Relaxed structures from a DFT study of NO adsorbed on hydroxylated rutile SnO2(110), with 4.7 terminal OH and 4.7 bridging OH per nm²

They can include metastable forms and reference structures, such as a clean host or a free molecule. Learned potentials proposed many of the starting structures, and made any amorphous part.

A slab (H24NO109Sn48, net moment 1 μB), relaxed in r2SCAN+rVV10 with the first 90 atoms held:
182
Lattice="11.7086 0 0 4.0184 10.9974 0 0 0 32" pbc="T T F"
H 0.828 0.143 5.003
H 3.453 1.976 5.006
H 6.062 3.806 5
H 8.692 5.643 5.003
H 11.317 7.475 5.007
H 13.927 9.304 5.001
O 2.922 1.295 5.444
O 5.537 3.125 5.444
O 8.164 4.962 5.444
O 10.786 6.794 5.445
O 13.402 8.622 5.445
O 4.319 10.459 5.444
H 6.565 1.755 5.693
H 9.187 3.588 5.692
H 11.807 5.422 5.694
H 2.718 7.256 5.695
H 5.341 9.089 5.694
H 7.963 10.921 5.693
O 7.095 1.01 6.107
O 9.716 2.843 6.107
O 12.337 4.676 6.109
O 3.249 6.51 6.108
O 5.871 8.343 6.108
O 8.492 10.176 6.108
O 9.669 0.12 7.24
O 12.29 1.953 7.241
O 3.202 3.786 7.242
O 5.824 5.619 7.24
O 8.445 7.452 7.241
O 11.066 9.284 7.242
Sn 2.659 1.777 7.392
Sn 5.279 3.61 7.392
Sn 7.901 5.443 7.391
Sn 10.522 7.275 7.392
Sn 13.143 9.109 7.392
Sn 4.056 10.942 7.392
Sn 8.5 1.793 7.465
Sn 11.122 3.626 7.466
Sn 2.034 5.459 7.466
Sn 4.655 7.292 7.465
Sn 7.277 9.125 7.465
Sn 9.898 10.958 7.466
O 4.719 1.633 7.638
O 7.339 3.466 7.635
O 9.961 5.299 7.638
O 12.582 7.132 7.638
O 3.494 8.965 7.635
O 6.116 10.798 7.637
O 7.262 0.776 8.745
O 9.883 2.609 8.745
O 12.504 4.442 8.746
O 3.417 6.274 8.745
O 6.038 8.107 8.745
O 8.659 9.94 8.746
O 11.658 0.071 9.449
O 2.571 1.904 9.449
O 5.192 3.738 9.449
O 7.813 5.571 9.449
O 10.434 7.403 9.45
O 13.056 9.236 9.45
Sn 1.314 0.911 10.747
O 5.114 1.058 10.712
Sn 3.936 2.744 10.747
O 7.735 2.891 10.712
Sn 6.556 4.577 10.747
O 10.356 4.724 10.713
Sn 9.178 6.41 10.747
O 12.977 6.557 10.713
Sn 11.799 8.243 10.747
O 3.89 8.39 10.713
Sn 14.42 10.076 10.748
O 6.511 10.223 10.714
Sn 7.173 0.904 10.802
Sn 9.794 2.737 10.802
Sn 12.415 4.57 10.802
Sn 3.328 6.403 10.802
Sn 5.949 8.236 10.802
Sn 8.57 10.069 10.803
O 9.226 0.759 10.857
O 11.847 2.592 10.857
O 2.76 4.425 10.857
O 5.381 6.258 10.858
O 8.002 8.091 10.858
O 10.623 9.924 10.857
O 2.657 1.782 12.054
O 5.278 3.615 12.054
O 7.899 5.448 12.054
O 10.52 7.28 12.055
O 13.141 9.114 12.055
O 4.054 10.947 12.054
O 7.123 0.976 12.849
O 9.744 2.808 12.849
O 12.366 4.642 12.849
O 3.277 6.474 12.849
O 5.899 8.308 12.849
O 8.52 10.141 12.85
O 9.641 0.164 14.049
O 12.264 1.998 14.049
O 3.176 3.83 14.048
O 5.796 5.663 14.047
O 8.418 7.497 14.049
O 11.039 9.329 14.047
Sn 11.695 0.019 14.099
Sn 2.608 1.852 14.1
Sn 5.229 3.685 14.1
Sn 7.849 5.518 14.098
Sn 10.471 7.351 14.1
Sn 13.092 9.183 14.101
Sn 5.846 0.013 14.153
O 4.667 1.698 14.195
Sn 8.466 1.846 14.156
O 7.287 3.532 14.191
Sn 11.087 3.679 14.154
O 9.909 5.365 14.193
Sn 13.709 5.512 14.155
O 12.53 7.197 14.193
Sn 4.62 7.344 14.153
O 3.442 9.03 14.194
Sn 7.242 9.178 14.155
O 6.064 10.863 14.193
O 7.207 0.851 15.456
O 9.833 2.683 15.453
O 12.454 4.516 15.454
O 3.365 6.351 15.456
O 5.985 8.182 15.452
O 8.607 10.02 15.455
O 11.608 0.143 16.157
O 2.525 1.977 16.16
O 5.14 3.808 16.16
O 7.761 5.643 16.155
O 10.385 7.479 16.159
O 13.004 9.307 16.16
O 5.065 1.118 17.3
O 7.684 2.954 17.257
O 10.307 4.785 17.265
O 12.927 6.619 17.271
O 3.842 8.452 17.279
O 6.459 10.284 17.265
Sn 1.281 0.96 17.433
Sn 3.903 2.794 17.442
Sn 6.525 4.626 17.436
Sn 9.145 6.456 17.432
Sn 11.765 8.292 17.441
Sn 14.387 10.124 17.437
Sn 7.127 0.978 17.512
Sn 9.745 2.809 17.508
Sn 12.366 4.642 17.509
Sn 3.278 6.474 17.512
Sn 5.901 8.305 17.505
Sn 8.521 10.137 17.509
O 9.203 0.799 17.657
O 11.822 2.634 17.665
O 2.734 4.466 17.668
O 5.356 6.299 17.667
O 7.977 8.128 17.653
O 10.597 9.968 17.67
O 2.684 1.742 18.8
O 5.309 3.579 18.8
O 7.931 5.407 18.794
O 10.55 7.235 18.797
O 13.172 9.074 18.802
O 4.084 10.91 18.797
H 3.208 0.999 19.217
H 5.84 2.839 19.217
H 8.464 4.659 19.203
H 11.082 6.484 19.203
H 13.705 8.324 19.207
H 4.615 10.167 19.21
O 6.918 1.497 19.459
O 9.474 3.286 19.456
O 12.102 5.123 19.46
O 3.013 6.953 19.462
O 5.669 8.797 19.459
O 8.211 10.546 19.473
H 7.574 9.898 19.817
H 8.909 2.616 19.87
H 11.574 4.44 19.899
H 2.479 6.271 19.895
H 5.164 8.112 19.919
H 6.511 0.788 19.974
N 10.368 9.655 20.846
O 9.955 8.878 21.57

A slab (H24NO109Sn48, net moment 1 μB), relaxed in r2SCAN+rVV10 with the first 90 atoms held:
182
Lattice="11.7086 0 0 4.0184 10.9974 0 0 0 32" pbc="T T F"
H 0.828 0.143 5.003
H 3.453 1.976 5.006
H 6.062 3.806 5
H 8.692 5.643 5.003
H 11.317 7.475 5.007
H 13.927 9.304 5.001
O 2.922 1.295 5.444
O 5.537 3.125 5.444
O 8.164 4.962 5.444
O 10.786 6.794 5.445
O 13.402 8.622 5.445
O 4.319 10.459 5.444
H 6.565 1.755 5.693
H 9.187 3.588 5.692
H 11.807 5.422 5.694
H 2.718 7.256 5.695
H 5.341 9.089 5.694
H 7.963 10.921 5.693
O 7.095 1.01 6.107
O 9.716 2.843 6.107
O 12.337 4.676 6.109
O 3.249 6.51 6.108
O 5.871 8.343 6.108
O 8.492 10.176 6.108
O 9.669 0.12 7.24
O 12.29 1.953 7.241
O 3.202 3.786 7.242
O 5.824 5.619 7.24
O 8.445 7.452 7.241
O 11.066 9.284 7.242
Sn 2.659 1.777 7.392
Sn 5.279 3.61 7.392
Sn 7.901 5.443 7.391
Sn 10.522 7.275 7.392
Sn 13.143 9.109 7.392
Sn 4.056 10.942 7.392
Sn 8.5 1.793 7.465
Sn 11.122 3.626 7.466
Sn 2.034 5.459 7.466
Sn 4.655 7.292 7.465
Sn 7.277 9.125 7.465
Sn 9.898 10.958 7.466
O 4.719 1.633 7.638
O 7.339 3.466 7.635
O 9.961 5.299 7.638
O 12.582 7.132 7.638
O 3.494 8.965 7.635
O 6.116 10.798 7.637
O 7.262 0.776 8.745
O 9.883 2.609 8.745
O 12.504 4.442 8.746
O 3.417 6.274 8.745
O 6.038 8.107 8.745
O 8.659 9.94 8.746
O 11.658 0.071 9.449
O 2.571 1.904 9.449
O 5.192 3.738 9.449
O 7.813 5.571 9.449
O 10.434 7.403 9.45
O 13.056 9.236 9.45
Sn 1.314 0.911 10.747
O 5.114 1.058 10.712
Sn 3.936 2.744 10.747
O 7.735 2.891 10.712
Sn 6.556 4.577 10.747
O 10.356 4.724 10.713
Sn 9.178 6.41 10.747
O 12.977 6.557 10.713
Sn 11.799 8.243 10.747
O 3.89 8.39 10.713
Sn 14.42 10.076 10.748
O 6.511 10.223 10.714
Sn 7.173 0.904 10.802
Sn 9.794 2.737 10.802
Sn 12.415 4.57 10.802
Sn 3.328 6.403 10.802
Sn 5.949 8.236 10.802
Sn 8.57 10.069 10.803
O 9.226 0.759 10.857
O 11.847 2.592 10.857
O 2.76 4.425 10.857
O 5.381 6.258 10.858
O 8.002 8.091 10.858
O 10.623 9.924 10.857
O 2.657 1.782 12.054
O 5.278 3.615 12.054
O 7.899 5.448 12.054
O 10.52 7.28 12.055
O 13.141 9.114 12.055
O 4.054 10.947 12.054
O 7.123 0.976 12.848
O 9.743 2.809 12.848
O 12.366 4.642 12.848
O 3.277 6.475 12.849
O 5.899 8.308 12.849
O 8.52 10.14 12.849
O 9.642 0.165 14.046
O 12.262 1.997 14.046
O 3.176 3.832 14.046
O 5.797 5.663 14.044
O 8.417 7.496 14.048
O 11.04 9.329 14.048
Sn 11.695 0.019 14.1
Sn 2.607 1.853 14.098
Sn 5.229 3.686 14.1
Sn 7.849 5.518 14.1
Sn 10.471 7.351 14.099
Sn 13.093 9.184 14.101
Sn 5.845 0.013 14.154
O 4.667 1.7 14.192
Sn 8.466 1.846 14.155
O 7.288 3.532 14.192
Sn 11.086 3.678 14.153
O 9.908 5.364 14.193
Sn 13.709 5.513 14.155
O 12.53 7.198 14.192
Sn 4.622 7.345 14.153
O 3.443 9.03 14.194
Sn 7.241 9.177 14.158
O 6.063 10.863 14.19
O 7.212 0.85 15.453
O 9.831 2.685 15.454
O 12.451 4.516 15.45
O 3.367 6.353 15.456
O 5.982 8.18 15.457
O 8.61 10.015 15.451
O 11.605 0.142 16.159
O 2.518 1.979 16.153
O 5.141 3.817 16.157
O 7.759 5.644 16.159
O 10.384 7.476 16.156
O 13.01 9.309 16.16
O 6.46 10.287 17.247
O 5.065 1.121 17.262
O 7.684 2.954 17.269
O 10.306 4.787 17.273
O 12.924 6.619 17.26
O 3.842 8.449 17.301
Sn 1.282 0.96 17.434
Sn 3.902 2.791 17.43
Sn 6.523 4.627 17.44
Sn 9.145 6.459 17.434
Sn 11.765 8.292 17.434
Sn 14.388 10.126 17.443
Sn 7.123 0.976 17.51
Sn 9.744 2.809 17.512
Sn 12.366 4.64 17.504
Sn 3.277 6.471 17.512
Sn 5.903 8.311 17.514
Sn 8.52 10.142 17.507
O 9.2 0.8 17.666
O 11.821 2.634 17.663
O 2.733 4.462 17.651
O 5.355 6.303 17.691
O 7.98 8.132 17.653
O 10.597 9.966 17.663
O 2.689 1.742 18.791
O 5.304 3.572 18.793
O 7.93 5.41 18.798
O 10.55 7.243 18.795
O 13.168 9.074 18.8
O 4.086 10.912 18.798
H 3.222 0.992 19.199
H 5.834 2.826 19.207
H 8.461 4.663 19.209
H 11.08 6.5 19.208
H 13.69 8.329 19.217
H 4.62 10.174 19.217
O 6.86 1.459 19.459
O 9.481 3.29 19.46
O 12.128 5.13 19.457
O 2.961 6.885 19.47
O 5.709 8.851 19.456
O 8.243 10.618 19.453
H 2.338 6.232 19.828
H 6.338 0.776 19.902
H 8.948 2.609 19.896
H 11.619 4.446 19.913
H 7.663 9.953 19.856
H 5.33 8.146 20.003
O 5.381 5.475 21.116
N 4.903 6.5 21.27

A slab (H24NO109Sn48, net moment 1 μB), relaxed in r2SCAN+rVV10 with the first 90 atoms held:
182
Lattice="11.7086 0 0 4.0184 10.9974 0 0 0 32" pbc="T T F"
H 0.828 0.143 5.003
H 3.453 1.976 5.006
H 6.062 3.806 5
H 8.692 5.643 5.003
H 11.317 7.475 5.007
H 13.927 9.304 5.001
O 2.922 1.295 5.444
O 5.537 3.125 5.444
O 8.164 4.962 5.444
O 10.786 6.794 5.445
O 13.402 8.622 5.445
O 4.319 10.459 5.444
H 6.565 1.755 5.693
H 9.187 3.588 5.692
H 11.807 5.422 5.694
H 2.718 7.256 5.695
H 5.341 9.089 5.694
H 7.963 10.921 5.693
O 7.095 1.01 6.107
O 9.716 2.843 6.107
O 12.337 4.676 6.109
O 3.249 6.51 6.108
O 5.871 8.343 6.108
O 8.492 10.176 6.108
O 9.669 0.12 7.24
O 12.29 1.953 7.241
O 3.202 3.786 7.242
O 5.824 5.619 7.24
O 8.445 7.452 7.241
O 11.066 9.284 7.242
Sn 2.659 1.777 7.392
Sn 5.279 3.61 7.392
Sn 7.901 5.443 7.391
Sn 10.522 7.275 7.392
Sn 13.143 9.109 7.392
Sn 4.056 10.942 7.392
Sn 8.5 1.793 7.465
Sn 11.122 3.626 7.466
Sn 2.034 5.459 7.466
Sn 4.655 7.292 7.465
Sn 7.277 9.125 7.465
Sn 9.898 10.958 7.466
O 4.719 1.633 7.638
O 7.339 3.466 7.635
O 9.961 5.299 7.638
O 12.582 7.132 7.638
O 3.494 8.965 7.635
O 6.116 10.798 7.637
O 7.262 0.776 8.745
O 9.883 2.609 8.745
O 12.504 4.442 8.746
O 3.417 6.274 8.745
O 6.038 8.107 8.745
O 8.659 9.94 8.746
O 11.658 0.071 9.449
O 2.571 1.904 9.449
O 5.192 3.738 9.449
O 7.813 5.571 9.449
O 10.434 7.403 9.45
O 13.056 9.236 9.45
Sn 1.314 0.911 10.747
O 5.114 1.058 10.712
Sn 3.936 2.744 10.747
O 7.735 2.891 10.712
Sn 6.556 4.577 10.747
O 10.356 4.724 10.713
Sn 9.178 6.41 10.747
O 12.977 6.557 10.713
Sn 11.799 8.243 10.747
O 3.89 8.39 10.713
Sn 14.42 10.076 10.748
O 6.511 10.223 10.714
Sn 7.173 0.904 10.802
Sn 9.794 2.737 10.802
Sn 12.415 4.57 10.802
Sn 3.328 6.403 10.802
Sn 5.949 8.236 10.802
Sn 8.57 10.069 10.803
O 9.226 0.759 10.857
O 11.847 2.592 10.857
O 2.76 4.425 10.857
O 5.381 6.258 10.858
O 8.002 8.091 10.858
O 10.623 9.924 10.857
O 2.657 1.782 12.054
O 5.278 3.615 12.054
O 7.899 5.448 12.054
O 10.52 7.28 12.055
O 13.141 9.114 12.055
O 4.054 10.947 12.054
O 7.123 0.976 12.85
O 9.744 2.809 12.849
O 12.365 4.641 12.849
O 3.277 6.475 12.849
O 5.899 8.308 12.849
O 8.521 10.141 12.85
O 9.642 0.165 14.049
O 12.263 1.998 14.048
O 3.175 3.83 14.048
O 5.796 5.664 14.048
O 8.418 7.497 14.047
O 11.038 9.329 14.049
Sn 11.695 0.02 14.099
Sn 2.608 1.852 14.099
Sn 5.229 3.685 14.099
Sn 7.85 5.519 14.099
Sn 10.471 7.351 14.1
Sn 13.092 9.184 14.1
Sn 5.845 0.013 14.157
O 4.666 1.698 14.193
Sn 8.466 1.846 14.154
O 7.288 3.532 14.194
Sn 11.087 3.679 14.155
O 9.909 5.364 14.194
Sn 13.708 5.511 14.154
O 12.529 7.197 14.195
Sn 4.621 7.345 14.154
O 3.443 9.031 14.194
Sn 7.242 9.178 14.153
O 6.064 10.863 14.195
O 7.21 0.85 15.455
O 9.832 2.683 15.454
O 12.453 4.518 15.456
O 3.364 6.351 15.453
O 5.988 8.185 15.454
O 8.605 10.015 15.457
O 11.61 0.144 16.16
O 2.521 1.976 16.159
O 5.14 3.81 16.156
O 7.762 5.649 16.158
O 10.381 7.479 16.16
O 13.004 9.309 16.159
O 5.063 1.12 17.27
O 7.685 2.953 17.266
O 10.306 4.786 17.268
O 12.928 6.62 17.276
O 3.839 8.453 17.27
O 6.46 10.282 17.291
Sn 1.282 0.963 17.438
Sn 3.903 2.795 17.436
Sn 6.524 4.624 17.433
Sn 9.146 6.458 17.438
Sn 11.765 8.292 17.438
Sn 14.386 10.126 17.435
Sn 7.124 0.977 17.51
Sn 9.745 2.809 17.508
Sn 12.366 4.642 17.512
Sn 3.279 6.474 17.508
Sn 5.898 8.304 17.507
Sn 8.522 10.141 17.513
O 9.201 0.801 17.664
O 11.822 2.633 17.665
O 2.734 4.468 17.666
O 5.355 6.296 17.655
O 7.975 8.133 17.686
O 10.597 9.965 17.667
O 2.686 1.748 18.798
O 5.31 3.576 18.795
O 7.932 5.401 18.793
O 10.552 7.241 18.797
O 13.172 9.077 18.797
O 4.082 10.911 18.8
H 3.22 1.007 19.211
H 5.841 2.83 19.207
H 8.463 4.651 19.201
H 11.081 6.493 19.209
H 13.702 8.334 19.21
H 4.606 10.172 19.218
O 6.866 1.459 19.46
O 9.482 3.289 19.459
O 12.1 5.118 19.462
O 3.042 6.967 19.46
O 5.618 8.729 19.474
O 8.277 10.638 19.465
H 4.997 8.082 19.844
H 6.33 0.78 19.895
H 8.95 2.607 19.894
H 11.564 4.437 19.894
H 2.538 6.281 19.92
H 7.755 9.967 19.923
O 8.199 7.557 20.988
N 7.103 7.375 21.24

A slab (H24NO109Sn48, net moment 1 μB), relaxed in r2SCAN+rVV10 with the first 90 atoms held:
182
Lattice="11.7086 0 0 4.0184 10.9974 0 0 0 32" pbc="T T F"
H 0.828 0.143 5.003
H 3.453 1.976 5.006
H 6.062 3.806 5
H 8.692 5.643 5.003
H 11.317 7.475 5.007
H 13.927 9.304 5.001
O 2.922 1.295 5.444
O 5.537 3.125 5.444
O 8.164 4.962 5.444
O 10.786 6.794 5.445
O 13.402 8.622 5.445
O 4.319 10.459 5.444
H 6.565 1.755 5.693
H 9.187 3.588 5.692
H 11.807 5.422 5.694
H 2.718 7.256 5.695
H 5.341 9.089 5.694
H 7.963 10.921 5.693
O 7.095 1.01 6.107
O 9.716 2.843 6.107
O 12.337 4.676 6.109
O 3.249 6.51 6.108
O 5.871 8.343 6.108
O 8.492 10.176 6.108
O 9.669 0.12 7.24
O 12.29 1.953 7.241
O 3.202 3.786 7.242
O 5.824 5.619 7.24
O 8.445 7.452 7.241
O 11.066 9.284 7.242
Sn 2.659 1.777 7.392
Sn 5.279 3.61 7.392
Sn 7.901 5.443 7.391
Sn 10.522 7.275 7.392
Sn 13.143 9.109 7.392
Sn 4.056 10.942 7.392
Sn 8.5 1.793 7.465
Sn 11.122 3.626 7.466
Sn 2.034 5.459 7.466
Sn 4.655 7.292 7.465
Sn 7.277 9.125 7.465
Sn 9.898 10.958 7.466
O 4.719 1.633 7.638
O 7.339 3.466 7.635
O 9.961 5.299 7.638
O 12.582 7.132 7.638
O 3.494 8.965 7.635
O 6.116 10.798 7.637
O 7.262 0.776 8.745
O 9.883 2.609 8.745
O 12.504 4.442 8.746
O 3.417 6.274 8.745
O 6.038 8.107 8.745
O 8.659 9.94 8.746
O 11.658 0.071 9.449
O 2.571 1.904 9.449
O 5.192 3.738 9.449
O 7.813 5.571 9.449
O 10.434 7.403 9.45
O 13.056 9.236 9.45
Sn 1.314 0.911 10.747
O 5.114 1.058 10.712
Sn 3.936 2.744 10.747
O 7.735 2.891 10.712
Sn 6.556 4.577 10.747
O 10.356 4.724 10.713
Sn 9.178 6.41 10.747
O 12.977 6.557 10.713
Sn 11.799 8.243 10.747
O 3.89 8.39 10.713
Sn 14.42 10.076 10.748
O 6.511 10.223 10.714
Sn 7.173 0.904 10.802
Sn 9.794 2.737 10.802
Sn 12.415 4.57 10.802
Sn 3.328 6.403 10.802
Sn 5.949 8.236 10.802
Sn 8.57 10.069 10.803
O 9.226 0.759 10.857
O 11.847 2.592 10.857
O 2.76 4.425 10.857
O 5.381 6.258 10.858
O 8.002 8.091 10.858
O 10.623 9.924 10.857
O 2.657 1.782 12.054
O 5.278 3.615 12.054
O 7.899 5.448 12.054
O 10.52 7.28 12.055
O 13.141 9.114 12.055
O 4.054 10.947 12.054
O 7.123 0.976 12.849
O 9.744 2.808 12.849
O 12.366 4.642 12.849
O 3.278 6.475 12.849
O 5.899 8.308 12.849
O 8.52 10.14 12.85
O 9.642 0.165 14.048
O 12.262 1.997 14.047
O 3.176 3.831 14.048
O 5.797 5.663 14.047
O 8.417 7.496 14.049
O 11.04 9.329 14.049
Sn 11.695 0.019 14.1
Sn 2.607 1.853 14.098
Sn 5.229 3.686 14.099
Sn 7.85 5.518 14.1
Sn 10.47 7.351 14.099
Sn 13.093 9.184 14.1
Sn 5.845 0.013 14.154
O 4.667 1.699 14.193
Sn 8.466 1.846 14.155
O 7.288 3.531 14.192
Sn 11.086 3.678 14.153
O 9.908 5.364 14.194
Sn 13.708 5.512 14.154
O 12.53 7.198 14.193
Sn 4.622 7.344 14.153
O 3.443 9.03 14.195
Sn 7.242 9.178 14.156
O 6.063 10.863 14.191
O 7.212 0.85 15.454
O 9.831 2.685 15.456
O 12.451 4.517 15.451
O 3.365 6.354 15.455
O 5.982 8.183 15.456
O 8.609 10.015 15.453
O 11.606 0.142 16.16
O 2.518 1.978 16.155
O 5.142 3.814 16.158
O 7.762 5.641 16.16
O 10.384 7.475 16.157
O 13.009 9.309 16.161
O 5.065 1.119 17.265
O 7.684 2.953 17.271
O 10.308 4.787 17.278
O 12.925 6.619 17.264
O 3.841 8.45 17.3
O 6.46 10.286 17.257
Sn 1.282 0.96 17.436
Sn 3.903 2.791 17.431
Sn 6.522 4.627 17.441
Sn 9.145 6.458 17.436
Sn 11.765 8.292 17.434
Sn 14.388 10.126 17.442
Sn 7.124 0.976 17.509
Sn 9.745 2.809 17.512
Sn 12.367 4.64 17.505
Sn 3.278 6.471 17.51
Sn 5.903 8.31 17.512
Sn 8.521 10.141 17.508
O 9.2 0.8 17.668
O 11.822 2.634 17.666
O 2.734 4.462 17.653
O 5.354 6.303 17.67
O 7.979 8.131 17.657
O 10.598 9.965 17.664
O 2.689 1.742 18.794
O 5.308 3.569 18.796
O 7.929 5.408 18.802
O 10.55 7.244 18.797
O 13.168 9.074 18.801
O 4.085 10.911 18.8
H 3.221 0.994 19.202
H 5.839 2.818 19.203
H 8.462 4.659 19.207
H 11.08 6.502 19.21
H 13.691 8.331 19.217
H 4.616 10.171 19.217
O 6.859 1.457 19.46
O 9.48 3.288 19.462
O 12.135 5.131 19.459
O 2.968 6.88 19.473
O 5.695 8.83 19.459
O 8.249 10.617 19.456
H 2.331 6.232 19.817
H 6.332 0.774 19.899
H 8.947 2.606 19.895
H 11.629 4.446 19.918
H 7.684 9.947 19.868
H 5.292 8.121 19.977
N 5.119 5.986 20.84
O 4.721 5.215 21.578

A slab (H24NO109Sn48, net moment 1 μB), relaxed in r2SCAN+rVV10 with the first 90 atoms held:
182
Lattice="11.7086 0 0 4.0184 10.9974 0 0 0 32" pbc="T T F"
H 0.828 0.143 5.003
H 3.453 1.976 5.006
H 6.062 3.806 5
H 8.692 5.643 5.003
H 11.317 7.475 5.007
H 13.927 9.304 5.001
O 2.922 1.295 5.444
O 5.537 3.125 5.444
O 8.164 4.962 5.444
O 10.786 6.794 5.445
O 13.402 8.622 5.445
O 4.319 10.459 5.444
H 6.565 1.755 5.693
H 9.187 3.588 5.692
H 11.807 5.422 5.694
H 2.718 7.256 5.695
H 5.341 9.089 5.694
H 7.963 10.921 5.693
O 7.095 1.01 6.107
O 9.716 2.843 6.107
O 12.337 4.676 6.109
O 3.249 6.51 6.108
O 5.871 8.343 6.108
O 8.492 10.176 6.108
O 9.669 0.12 7.24
O 12.29 1.953 7.241
O 3.202 3.786 7.242
O 5.824 5.619 7.24
O 8.445 7.452 7.241
O 11.066 9.284 7.242
Sn 2.659 1.777 7.392
Sn 5.279 3.61 7.392
Sn 7.901 5.443 7.391
Sn 10.522 7.275 7.392
Sn 13.143 9.109 7.392
Sn 4.056 10.942 7.392
Sn 8.5 1.793 7.465
Sn 11.122 3.626 7.466
Sn 2.034 5.459 7.466
Sn 4.655 7.292 7.465
Sn 7.277 9.125 7.465
Sn 9.898 10.958 7.466
O 4.719 1.633 7.638
O 7.339 3.466 7.635
O 9.961 5.299 7.638
O 12.582 7.132 7.638
O 3.494 8.965 7.635
O 6.116 10.798 7.637
O 7.262 0.776 8.745
O 9.883 2.609 8.745
O 12.504 4.442 8.746
O 3.417 6.274 8.745
O 6.038 8.107 8.745
O 8.659 9.94 8.746
O 11.658 0.071 9.449
O 2.571 1.904 9.449
O 5.192 3.738 9.449
O 7.813 5.571 9.449
O 10.434 7.403 9.45
O 13.056 9.236 9.45
Sn 1.314 0.911 10.747
O 5.114 1.058 10.712
Sn 3.936 2.744 10.747
O 7.735 2.891 10.712
Sn 6.556 4.577 10.747
O 10.356 4.724 10.713
Sn 9.178 6.41 10.747
O 12.977 6.557 10.713
Sn 11.799 8.243 10.747
O 3.89 8.39 10.713
Sn 14.42 10.076 10.748
O 6.511 10.223 10.714
Sn 7.173 0.904 10.802
Sn 9.794 2.737 10.802
Sn 12.415 4.57 10.802
Sn 3.328 6.403 10.802
Sn 5.949 8.236 10.802
Sn 8.57 10.069 10.803
O 9.226 0.759 10.857
O 11.847 2.592 10.857
O 2.76 4.425 10.857
O 5.381 6.258 10.858
O 8.002 8.091 10.858
O 10.623 9.924 10.857
O 2.657 1.782 12.054
O 5.278 3.615 12.054
O 7.899 5.448 12.054
O 10.52 7.28 12.055
O 13.141 9.114 12.055
O 4.054 10.947 12.054
O 7.123 0.976 12.849
O 9.744 2.809 12.849
O 12.365 4.642 12.849
O 3.277 6.475 12.849
O 5.899 8.308 12.85
O 8.52 10.14 12.85
O 9.642 0.165 14.048
O 12.263 1.998 14.047
O 3.175 3.831 14.048
O 5.797 5.664 14.046
O 8.417 7.496 14.049
O 11.039 9.329 14.049
Sn 11.695 0.019 14.099
Sn 2.607 1.852 14.098
Sn 5.229 3.686 14.099
Sn 7.85 5.518 14.099
Sn 10.471 7.351 14.099
Sn 13.092 9.184 14.1
Sn 5.845 0.013 14.155
O 4.667 1.699 14.194
Sn 8.466 1.846 14.155
O 7.288 3.532 14.193
Sn 11.087 3.679 14.154
O 9.908 5.364 14.194
Sn 13.708 5.512 14.154
O 12.53 7.197 14.194
Sn 4.621 7.345 14.153
O 3.442 9.03 14.195
Sn 7.242 9.177 14.156
O 6.063 10.863 14.193
O 7.211 0.85 15.454
O 9.832 2.685 15.456
O 12.451 4.519 15.454
O 3.366 6.351 15.454
O 5.983 8.182 15.457
O 8.607 10.015 15.455
O 11.608 0.143 16.159
O 2.519 1.977 16.156
O 5.141 3.816 16.158
O 7.76 5.646 16.159
O 10.382 7.476 16.158
O 13.007 9.309 16.16
O 5.064 1.12 17.266
O 7.684 2.953 17.268
O 10.307 4.787 17.276
O 12.927 6.621 17.272
O 3.838 8.449 17.289
O 6.46 10.285 17.27
Sn 1.282 0.962 17.436
Sn 3.903 2.791 17.432
Sn 6.524 4.625 17.438
Sn 9.144 6.459 17.438
Sn 11.764 8.293 17.435
Sn 14.387 10.127 17.438
Sn 7.124 0.976 17.509
Sn 9.745 2.809 17.512
Sn 12.366 4.641 17.508
Sn 3.278 6.471 17.507
Sn 5.901 8.309 17.513
Sn 8.521 10.141 17.51
O 9.2 0.801 17.665
O 11.822 2.635 17.666
O 2.734 4.464 17.656
O 5.354 6.3 17.685
O 7.976 8.132 17.668
O 10.598 9.966 17.664
O 2.688 1.744 18.795
O 5.308 3.57 18.794
O 7.931 5.407 18.797
O 10.55 7.244 18.797
O 13.169 9.079 18.8
O 4.083 10.913 18.797
H 3.219 0.998 19.207
H 5.84 2.821 19.202
H 8.462 4.66 19.208
H 11.081 6.501 19.21
H 13.694 8.34 19.218
H 4.617 10.17 19.209
O 6.86 1.458 19.459
O 9.479 3.287 19.462
O 12.128 5.134 19.46
O 3.005 6.901 19.473
O 5.65 8.805 19.464
O 8.263 10.624 19.46
H 6.328 0.776 19.895
H 8.945 2.606 19.895
H 11.622 4.449 19.919
H 2.393 6.251 19.852
H 5.117 8.137 19.916
H 7.731 9.945 19.898
O 5.61 5.723 20.981
N 4.513 5.587 21.257
